Relaxed structures from a DFT study of these cases:
- the etch step (*C)3SiH + F2(g) → (*C)2SiHF + *CF (F2 breaking the Si-C back bond) on 4H-SiC(0001), with one H on each top Si atom
- the etch step F2(g) → F (on the site's neighbour H) + F (on the site's own Si), with the surface's Si-H parted, which frees HF (the first reaction of F2 near the Si-C back bond of (*C)3SiH) on 4H-SiC(0001), with one H on each top Si atom

They can include metastable forms, forms that only their symmetry keeps from distorting, and reference structures, such as a clean host or a free molecule. Many lattices were held, and may come from another functional. Learned potentials proposed many of the starting structures, and made any amorphous part.

A slab (48 C, 2 F, 24 H and 48 Si atoms), relaxed in r2SCAN+rVV10 with the first 36 atoms held:
122
Lattice="10.6518 0 0 -5.3259 9.2248 0 0 0 27.5" pbc="T T F"
H 0 0 6
H 5.326 0 6
H 2.663 1.537 6
H 7.989 1.537 6
H 0 3.075 6
H 5.326 3.075 6
H -2.663 4.612 6
H 2.663 4.612 6
H 0 6.15 6
H 5.326 6.15 6
H -2.663 7.687 6
H 2.663 7.687 6
C 0 0 7.098
C 5.326 0 7.098
C 2.663 1.537 7.098
C 7.989 1.537 7.098
C 0 3.075 7.098
C 5.326 3.075 7.098
C -2.663 4.612 7.098
C 2.663 4.612 7.098
C 0 6.15 7.098
C 5.326 6.15 7.098
C -2.663 7.687 7.098
C 2.663 7.687 7.098
Si 3.551 0 7.729
Si 8.877 0 7.729
Si 0.888 1.537 7.729
Si 6.214 1.537 7.729
Si -1.775 3.075 7.729
Si 3.551 3.075 7.729
Si 0.888 4.612 7.729
Si 6.213 4.612 7.729
Si -1.775 6.15 7.729
Si 3.551 6.15 7.729
Si -4.438 7.687 7.729
Si 0.888 7.687 7.729
C 3.551 0 9.615
C 8.877 0 9.615
C 0.888 1.537 9.615
C 6.214 1.537 9.615
C -1.775 3.075 9.615
C 3.551 3.075 9.615
C 0.888 4.612 9.615
C 6.214 4.612 9.615
C -1.775 6.15 9.616
C 3.551 6.15 9.615
C -4.438 7.688 9.615
C 0.888 7.687 9.615
Si 0 0 10.244
Si 5.326 0 10.244
Si 2.663 1.538 10.244
Si 7.989 1.537 10.244
Si 0.001 3.075 10.244
Si 5.326 3.075 10.243
Si -2.663 4.612 10.243
Si 2.663 4.612 10.244
Si 0.001 6.15 10.243
Si 5.326 6.15 10.243
Si -2.663 7.688 10.243
Si 2.663 7.687 10.244
C 0 0.001 12.125
C 5.326 -0.001 12.125
C 2.663 1.538 12.125
C 7.989 1.537 12.126
C 0.001 3.075 12.126
C 5.326 3.074 12.125
C -2.663 4.612 12.127
C 2.663 4.612 12.125
C 0.001 6.15 12.126
C 5.326 6.15 12.125
C -2.663 7.688 12.126
C 2.663 7.687 12.126
Si 1.775 0.001 12.761
Si 7.101 -0.001 12.762
Si -0.888 1.537 12.761
Si 4.438 1.536 12.76
Si 1.777 3.075 12.761
Si 7.1 3.072 12.758
Si -0.884 4.612 12.757
Si 4.438 4.612 12.76
Si 1.777 6.15 12.761
Si -3.552 6.153 12.757
Si -0.887 7.688 12.761
Si 4.438 7.688 12.761
C 4.439 1.537 14.648
C 4.437 4.613 14.648
C 1.776 0 14.651
C 7.102 0.001 14.652
C -0.887 1.536 14.651
C 1.775 3.075 14.652
C 7.103 3.077 14.656
C -0.89 4.612 14.655
C -3.549 6.148 14.655
C 1.775 6.149 14.651
C -0.886 7.688 14.652
C 4.44 7.687 14.651
Si -2.663 4.612 15.21
Si 5.327 0.002 15.274
Si 2.665 1.538 15.272
Si 7.992 1.534 15.277
Si 0.002 3.07 15.273
Si 5.319 3.075 15.274
Si 2.663 4.612 15.273
Si 5.322 6.148 15.272
Si 0.002 6.154 15.273
Si -2.66 7.691 15.273
Si 2.664 7.687 15.271
Si -5.325 9.224 15.272
H 5.326 0.003 16.763
H 2.671 1.539 16.76
H 7.991 1.531 16.764
H 0.006 3.07 16.762
H 5.31 3.072 16.759
F -2.657 4.618 16.837
H 2.669 4.611 16.763
H 0.007 6.154 16.761
H 5.32 6.151 16.761
H -2.663 7.695 16.76
H 2.664 7.685 16.759
H -5.324 9.223 16.761
H 7.306 3.747 18.246
F 6.872 3.221 18.877

A slab (48 C, 2 F, 24 H and 48 Si atoms), relaxed in r2SCAN+rVV10 with the first 36 atoms held:
122
Lattice="10.6518 0 0 -5.3259 9.2248 0 0 0 27.5" pbc="T T F"
H 0 0 6
H 5.326 0 6
H 2.663 1.537 6
H 7.989 1.537 6
H 0 3.075 6
H 5.326 3.075 6
H -2.663 4.612 6
H 2.663 4.612 6
H 0 6.15 6
H 5.326 6.15 6
H -2.663 7.687 6
H 2.663 7.687 6
C 0 0 7.098
C 5.326 0 7.098
C 2.663 1.537 7.098
C 7.989 1.537 7.098
C 0 3.075 7.098
C 5.326 3.075 7.098
C -2.663 4.612 7.098
C 2.663 4.612 7.098
C 0 6.15 7.098
C 5.326 6.15 7.098
C -2.663 7.687 7.098
C 2.663 7.687 7.098
Si 3.551 0 7.729
Si 8.877 0 7.729
Si 0.888 1.537 7.729
Si 6.214 1.537 7.729
Si -1.775 3.075 7.729
Si 3.551 3.075 7.729
Si 0.888 4.612 7.729
Si 6.213 4.612 7.729
Si -1.775 6.15 7.729
Si 3.551 6.15 7.729
Si -4.438 7.687 7.729
Si 0.888 7.687 7.729
C 3.551 0 9.615
C 8.877 0 9.615
C 0.888 1.538 9.615
C 6.214 1.538 9.615
C -1.775 3.075 9.615
C 3.551 3.075 9.615
C 0.888 4.613 9.615
C 6.214 4.613 9.615
C -1.775 6.15 9.615
C 3.551 6.15 9.615
C -4.438 7.687 9.615
C 0.888 7.688 9.615
Si 0 0 10.244
Si 5.326 0 10.244
Si 2.663 1.538 10.244
Si 7.989 1.538 10.243
Si 0 3.075 10.244
Si 5.326 3.075 10.243
Si -2.663 4.613 10.244
Si 2.663 4.613 10.244
Si 0 6.15 10.244
Si 5.326 6.15 10.244
Si -2.663 7.687 10.243
Si 2.663 7.687 10.244
C 0 0.001 12.126
C 5.326 0 12.126
C 2.663 1.538 12.126
C 7.989 1.538 12.125
C 0 3.075 12.126
C 5.326 3.075 12.125
C -2.663 4.613 12.126
C 2.663 4.613 12.126
C 0 6.15 12.126
C 5.326 6.15 12.126
C -2.663 7.688 12.126
C 2.663 7.687 12.126
Si 1.775 0 12.76
Si 7.101 0 12.76
Si -0.887 1.538 12.76
Si 4.439 1.538 12.76
Si 1.776 3.075 12.76
Si 7.101 3.075 12.76
Si -0.887 4.613 12.76
Si 4.439 4.613 12.76
Si -3.551 6.15 12.761
Si 1.775 6.15 12.761
Si -0.887 7.688 12.76
Si 4.438 7.688 12.76
C 1.775 0.001 14.652
C 7.101 0.001 14.652
C -0.887 1.538 14.652
C 4.439 1.538 14.652
C 1.776 3.076 14.652
C 7.101 3.075 14.651
C -0.887 4.613 14.651
C 4.438 4.613 14.651
C -3.55 6.15 14.652
C 1.775 6.15 14.653
C -0.887 7.688 14.652
C 4.438 7.688 14.651
Si 0 0 15.269
Si 5.326 0 15.269
Si 2.663 1.538 15.269
Si 7.989 1.539 15.269
Si 0 3.076 15.269
Si 5.326 3.076 15.269
Si -2.663 4.612 15.269
Si 2.664 4.613 15.27
Si 0 6.15 15.269
Si 5.325 6.151 15.269
Si -2.663 7.688 15.269
Si 2.664 7.688 15.269
H 5.327 0 16.759
H 2.664 1.537 16.759
H 7.989 1.539 16.759
H -0.001 3.077 16.759
H 5.327 3.077 16.759
H -2.659 4.609 16.757
H 2.665 4.612 16.76
H -0.002 6.149 16.759
H 5.32 6.153 16.757
H -2.662 7.69 16.759
H 2.665 7.689 16.759
H -5.326 9.223 16.759
F -3.545 6.187 18.972
F 6.385 4.995 19.129

A slab (48 C, 2 F, 24 H and 48 Si atoms), relaxed in r2SCAN+rVV10 with the first 36 atoms held:
122
Lattice="10.6518 0 0 -5.3259 9.2248 0 0 0 27.5" pbc="T T F"
H 0 0 6
H 5.326 0 6
H 2.663 1.537 6
H 7.989 1.537 6
H 0 3.075 6
H 5.326 3.075 6
H -2.663 4.612 6
H 2.663 4.612 6
H 0 6.15 6
H 5.326 6.15 6
H -2.663 7.687 6
H 2.663 7.687 6
C 0 0 7.098
C 5.326 0 7.098
C 2.663 1.537 7.098
C 7.989 1.537 7.098
C 0 3.075 7.098
C 5.326 3.075 7.098
C -2.663 4.612 7.098
C 2.663 4.612 7.098
C 0 6.15 7.098
C 5.326 6.15 7.098
C -2.663 7.687 7.098
C 2.663 7.687 7.098
Si 3.551 0 7.729
Si 8.877 0 7.729
Si 0.888 1.537 7.729
Si 6.214 1.537 7.729
Si -1.775 3.075 7.729
Si 3.551 3.075 7.729
Si 0.888 4.612 7.729
Si 6.213 4.612 7.729
Si -1.775 6.15 7.729
Si 3.551 6.15 7.729
Si -4.438 7.687 7.729
Si 0.888 7.687 7.729
C 3.551 0 9.615
C 8.877 0 9.615
C 0.888 1.538 9.615
C 6.214 1.537 9.615
C -1.775 3.075 9.615
C 3.551 3.075 9.615
C 0.888 4.613 9.615
C 6.214 4.612 9.615
C -1.775 6.15 9.616
C 3.55 6.15 9.615
C -4.438 7.687 9.615
C 0.888 7.687 9.615
Si 0 0 10.244
Si 5.326 0 10.244
Si 2.663 1.538 10.244
Si 7.989 1.537 10.244
Si 0 3.075 10.244
Si 5.326 3.075 10.244
Si -2.663 4.612 10.244
Si 2.663 4.612 10.244
Si 0.001 6.15 10.244
Si 5.326 6.149 10.243
Si -2.663 7.687 10.243
Si 2.663 7.687 10.244
C 0 0.001 12.126
C 5.327 0 12.126
C 2.663 1.538 12.126
C 7.989 1.537 12.125
C 0 3.076 12.125
C 5.326 3.074 12.126
C -2.663 4.611 12.127
C 2.663 4.612 12.126
C 0.001 6.15 12.126
C 5.326 6.149 12.125
C -2.663 7.687 12.127
C 2.663 7.687 12.125
Si 1.774 0.003 12.758
Si 7.102 0 12.762
Si -0.888 1.538 12.761
Si 4.438 1.538 12.762
Si 1.775 3.076 12.762
Si 7.101 3.074 12.762
Si -0.887 4.612 12.762
Si 4.438 4.612 12.761
Si 1.777 6.15 12.761
Si 7.1 6.147 12.757
Si -0.884 7.687 12.757
Si 4.438 7.687 12.761
C -0.887 1.537 14.649
C 4.437 7.687 14.649
C 7.101 0 14.652
C 4.439 1.539 14.652
C 1.776 3.074 14.652
C 7.102 3.075 14.652
C -0.887 4.611 14.652
C 4.439 4.613 14.651
C -3.549 6.152 14.654
C 1.775 6.151 14.651
C -0.89 7.687 14.654
C -3.549 9.223 14.655
Si -2.663 7.687 15.209
Si 5.328 0.005 15.274
Si 10.645 0 15.275
Si 2.666 1.541 15.276
Si 7.991 1.537 15.272
Si 0.001 3.073 15.274
Si 5.327 3.076 15.272
Si -2.66 4.609 15.274
Si 2.663 4.613 15.271
Si 0.002 6.146 15.273
Si 5.321 6.152 15.273
Si 2.663 7.687 15.274
H 5.33 0.005 16.762
H 10.639 0.004 16.76
H 2.663 1.544 16.764
H 7.996 1.536 16.761
H 0.001 3.071 16.763
H 5.326 3.076 16.761
H 2.664 4.615 16.759
H 7.988 4.607 16.762
H 0.007 6.147 16.761
H 5.319 6.149 16.761
F -2.659 7.678 16.836
H 2.667 7.688 16.763
H -3.351 8.523 18.248
F -3.795 9.028 18.888

A slab (48 C, 2 F, 24 H and 48 Si atoms), relaxed in r2SCAN+rVV10 with the first 36 atoms held:
122
Lattice="10.6518 0 0 -5.3259 9.2248 0 0 0 27.5" pbc="T T F"
H 0 0 6
H 5.326 0 6
H 2.663 1.537 6
H 7.989 1.537 6
H 0 3.075 6
H 5.326 3.075 6
H -2.663 4.612 6
H 2.663 4.612 6
H 0 6.15 6
H 5.326 6.15 6
H -2.663 7.687 6
H 2.663 7.687 6
C 0 0 7.098
C 5.326 0 7.098
C 2.663 1.537 7.098
C 7.989 1.537 7.098
C 0 3.075 7.098
C 5.326 3.075 7.098
C -2.663 4.612 7.098
C 2.663 4.612 7.098
C 0 6.15 7.098
C 5.326 6.15 7.098
C -2.663 7.687 7.098
C 2.663 7.687 7.098
Si 3.551 0 7.729
Si 8.877 0 7.729
Si 0.888 1.537 7.729
Si 6.214 1.537 7.729
Si -1.775 3.075 7.729
Si 3.551 3.075 7.729
Si 0.888 4.612 7.729
Si 6.213 4.612 7.729
Si -1.775 6.15 7.729
Si 3.551 6.15 7.729
Si -4.438 7.687 7.729
Si 0.888 7.687 7.729
C 3.551 0 9.615
C 8.877 0 9.615
C 0.888 1.538 9.615
C 6.214 1.537 9.615
C -1.775 3.075 9.615
C 3.551 3.075 9.615
C 0.888 4.612 9.615
C 6.214 4.612 9.616
C -1.775 6.15 9.615
C 3.551 6.15 9.615
C -4.438 7.687 9.615
C 0.888 7.687 9.615
Si 0 0 10.244
Si 5.326 0 10.244
Si 2.663 1.537 10.244
Si 7.989 1.538 10.243
Si 0 3.075 10.244
Si 5.326 3.074 10.244
Si -2.662 4.612 10.244
Si 2.663 4.612 10.244
Si 0 6.15 10.243
Si 5.326 6.15 10.243
Si -2.662 7.688 10.244
Si 2.663 7.688 10.243
C 0 0.001 12.126
C 5.326 0 12.125
C 2.663 1.537 12.125
C 7.989 1.538 12.125
C 0 3.075 12.126
C 5.326 3.074 12.126
C -2.662 4.612 12.126
C 2.663 4.612 12.126
C 0.001 6.15 12.125
C 5.326 6.15 12.127
C -2.662 7.688 12.126
C 2.663 7.688 12.125
Si 1.775 0.001 12.762
Si 7.101 0.001 12.76
Si -0.888 1.538 12.762
Si 4.438 1.536 12.761
Si 1.775 3.074 12.761
Si 7.102 3.074 12.762
Si -0.886 4.612 12.762
Si 4.437 4.61 12.757
Si -3.547 6.15 12.757
Si 1.775 6.15 12.76
Si -0.886 7.687 12.761
Si 4.437 7.69 12.758
C 7.102 0.001 14.648
C 1.774 6.15 14.649
C 1.776 0.001 14.652
C -0.887 1.537 14.652
C 4.439 1.538 14.652
C 1.777 3.076 14.651
C 7.103 3.074 14.652
C -0.888 4.613 14.652
C 4.44 4.615 14.655
C 7.099 6.15 14.655
C -0.888 7.687 14.652
C 4.44 7.685 14.655
Si 5.326 6.15 15.21
Si 0.003 0.004 15.277
Si 5.328 0 15.272
Si 2.664 1.539 15.272
Si 7.99 1.535 15.274
Si 0.001 3.075 15.271
Si 5.329 3.071 15.273
Si -2.66 4.608 15.274
Si 2.659 4.614 15.273
Si 0 6.15 15.273
Si -2.661 7.692 15.273
Si 2.656 7.688 15.274
H 0.001 0.005 16.764
H 2.664 1.539 16.761
H 7.99 1.534 16.763
H 0.002 3.076 16.759
H 5.326 3.068 16.761
H -2.656 4.609 16.761
H 2.657 4.612 16.761
F 5.332 6.147 16.837
H 0.005 6.151 16.763
H -2.657 7.693 16.762
H 2.647 7.692 16.759
H 0.009 9.222 16.761
H 4.62 6.993 18.257
F 4.159 7.488 18.894

A slab (48 C, 2 F, 24 H and 48 Si atoms), relaxed in r2SCAN+rVV10 with the first 36 atoms held:
122
Lattice="10.6518 0 0 -5.3259 9.2248 0 0 0 25" pbc="T T F"
H 0 0 6
H 5.326 0 6
H 2.663 1.537 6
H 7.989 1.537 6
H 0 3.075 6
H 5.326 3.075 6
H -2.663 4.612 6
H 2.663 4.612 6
H 0 6.15 6
H 5.326 6.15 6
H -2.663 7.687 6
H 2.663 7.687 6
C 0 0 7.098
C 5.326 0 7.098
C 2.663 1.537 7.098
C 7.989 1.537 7.098
C 0 3.075 7.098
C 5.326 3.075 7.098
C -2.663 4.612 7.098
C 2.663 4.612 7.098
C 0 6.15 7.098
C 5.326 6.15 7.098
C -2.663 7.687 7.098
C 2.663 7.687 7.098
Si 3.551 0 7.729
Si 8.877 0 7.729
Si 0.888 1.537 7.729
Si 6.214 1.537 7.729
Si -1.775 3.075 7.729
Si 3.551 3.075 7.729
Si 0.888 4.612 7.729
Si 6.213 4.612 7.729
Si -1.775 6.15 7.729
Si 3.551 6.15 7.729
Si -4.438 7.687 7.729
Si 0.888 7.687 7.729
C 8.872 0.01 9.619
C 0.891 1.531 9.6
C 6.209 1.54 9.622
C -1.777 3.078 9.626
C 3.553 3.073 9.618
C 0.89 4.613 9.609
C 6.22 4.612 9.634
C -1.778 6.145 9.625
C 3.554 6.151 9.619
C 0.892 7.695 9.599
C 6.209 7.686 9.622
C -1.778 9.213 9.617
Si -0.004 0.005 10.241
Si 2.662 1.529 10.232
Si 0.009 3.064 10.221
Si 2.665 4.613 10.241
Si 0.008 6.164 10.216
Si 2.662 7.694 10.235
Si -0.002 9.221 10.241
Si 7.979 1.548 10.264
Si 5.327 3.077 10.263
Si -2.66 4.61 10.286
Si 5.329 6.148 10.263
Si -2.671 7.677 10.26
C 10.642 0.012 12.12
C 2.659 1.518 12.103
C 0.027 3.053 12.088
C 2.659 4.613 12.124
C 0.025 6.183 12.079
C 2.659 7.699 12.109
C -0.005 9.214 12.12
C 7.969 1.556 12.161
C 5.318 3.079 12.152
C -2.631 4.607 12.218
C 5.327 6.146 12.153
C -2.68 7.668 12.155
Si 4.423 1.519 12.743
Si 1.797 3.054 12.737
Si -0.778 4.625 12.668
Si 1.785 6.165 12.74
Si 4.425 7.703 12.742
Si 7.091 0.005 12.766
Si 9.752 1.552 12.763
Si 4.423 4.615 12.784
Si -0.9 7.682 12.761
Si -3.566 9.215 12.761
Si 7.07 3.081 12.866
Si 7.09 6.133 12.852
C -0.48 4.624 14.549
C 4.368 1.465 14.604
C 1.849 3.025 14.624
C 1.782 6.168 14.631
C 4.371 7.742 14.606
C 7.065 0.005 14.658
C 9.731 1.59 14.66
C 4.386 4.623 14.678
C -0.932 7.669 14.658
C -3.604 9.201 14.65
C 6.893 3.011 14.793
F -1.889 4.279 14.8
C 6.981 6.171 14.77
Si 10.6 0.016 15.256
Si 2.646 1.471 15.255
Si 7.932 1.546 15.319
Si 0.141 3.014 15.275
Si 5.131 2.993 15.314
Si 2.63 4.613 15.264
Si 0.053 6.228 15.308
Si 5.183 6.226 15.305
Si -2.712 7.679 15.314
Si 2.638 7.715 15.256
Si -0.038 9.217 15.259
Si 7.285 4.612 15.784
H 5.278 0.011 16.749
H 2.649 1.486 16.744
H 6.124 4.61 16.718
H 2.651 7.69 16.745
H 5.265 9.221 16.746
H 8.005 1.465 16.805
H 4.918 2.87 16.779
H 0.086 3.08 16.757
H 2.561 4.611 16.751
H 0.053 6.205 16.79
H 5.007 6.382 16.771
H -2.659 7.761 16.799
F -2.288 4.745 16.992

A slab (48 C, 2 F, 24 H and 48 Si atoms), relaxed in r2SCAN+rVV10 with the first 36 atoms held:
122
Lattice="10.6518 0 0 -5.3259 9.2248 0 0 0 25" pbc="T T F"
H 0 0 6
H 5.326 0 6
H 2.663 1.537 6
H 7.989 1.537 6
H 0 3.075 6
H 5.326 3.075 6
H -2.663 4.612 6
H 2.663 4.612 6
H 0 6.15 6
H 5.326 6.15 6
H -2.663 7.687 6
H 2.663 7.687 6
C 0 0 7.098
C 5.326 0 7.098
C 2.663 1.537 7.098
C 7.989 1.537 7.098
C 0 3.075 7.098
C 5.326 3.075 7.098
C -2.663 4.612 7.098
C 2.663 4.612 7.098
C 0 6.15 7.098
C 5.326 6.15 7.098
C -2.663 7.687 7.098
C 2.663 7.687 7.098
Si 3.551 0 7.729
Si 8.877 0 7.729
Si 0.888 1.537 7.729
Si 6.214 1.537 7.729
Si -1.775 3.075 7.729
Si 3.551 3.075 7.729
Si 0.888 4.612 7.729
Si 6.213 4.612 7.729
Si -1.775 6.15 7.729
Si 3.551 6.15 7.729
Si -4.438 7.687 7.729
Si 0.888 7.687 7.729
C 3.554 0.006 9.6
C 8.874 0.002 9.618
C 0.888 1.54 9.617
C 6.217 1.534 9.621
C -1.778 3.081 9.633
C 3.562 3.078 9.617
C 0.888 4.607 9.622
C 6.219 4.612 9.625
C -1.777 6.147 9.626
C 3.542 6.15 9.599
C -4.44 7.688 9.608
C 0.881 7.678 9.619
Si -0.001 0.001 10.241
Si 2.671 1.541 10.232
Si 2.667 4.613 10.241
Si 5.31 6.15 10.217
Si -2.657 7.7 10.221
Si 2.658 7.684 10.235
Si -0.002 9.219 10.241
Si 7.989 1.541 10.262
Si -0.002 3.074 10.263
Si 5.339 3.073 10.26
Si -2.662 4.616 10.286
Si -0.004 6.136 10.264
C 2.682 1.545 12.103
C 2.674 4.614 12.12
C 5.285 6.155 12.079
C -2.658 7.721 12.088
C 2.654 7.678 12.109
C -5.324 9.221 12.123
C -0.006 9.211 12.119
C 7.991 1.54 12.153
C 0.001 3.066 12.152
C 5.351 3.07 12.155
C -2.674 4.643 12.218
C -0.006 6.124 12.161
Si 1.782 0.03 12.737
Si 1.799 3.072 12.743
Si 7.036 6.238 12.668
Si 4.421 7.688 12.74
Si 1.768 9.206 12.742
Si 4.454 1.529 12.761
Si 9.77 1.523 12.784
Si 4.449 4.604 12.761
Si 1.776 6.139 12.766
Si -0.894 7.67 12.763
Si 7.12 3.074 12.851
Si -0.877 4.582 12.866
C 6.887 6.497 14.549
C 1.782 0.091 14.624
C 1.874 3.051 14.605
C 4.419 7.684 14.63
C 1.762 9.14 14.605
C 4.485 1.503 14.65
C 9.781 1.487 14.678
C 4.476 4.583 14.658
C 1.788 6.117 14.657
C -0.917 7.633 14.659
C 7.142 2.961 14.769
C -0.727 4.464 14.793
F -2.757 5.455 14.809
Si 7.994 1.377 15.305
Si 2.729 1.557 15.256
Si 0.169 2.947 15.315
Si 5.357 3.037 15.314
Si 2.688 4.584 15.26
Si 0.02 6.097 15.319
Si 5.232 6.157 15.308
Si 2.652 7.653 15.255
Si -2.682 7.841 15.273
Si -5.311 9.197 15.264
Si 0.012 9.172 15.256
Si -2.31 4.001 15.784
H 2.716 1.553 16.745
H -1.726 2.992 16.712
H 2.677 4.566 16.75
H 2.667 7.677 16.745
H 0.033 9.173 16.746
H 7.945 1.146 16.771
H 0.383 2.825 16.78
H 5.26 3.042 16.799
H 0.056 6.201 16.805
H 5.252 6.167 16.79
H -2.712 7.758 16.755
H -5.275 9.138 16.751
F 7.689 4.862 16.997
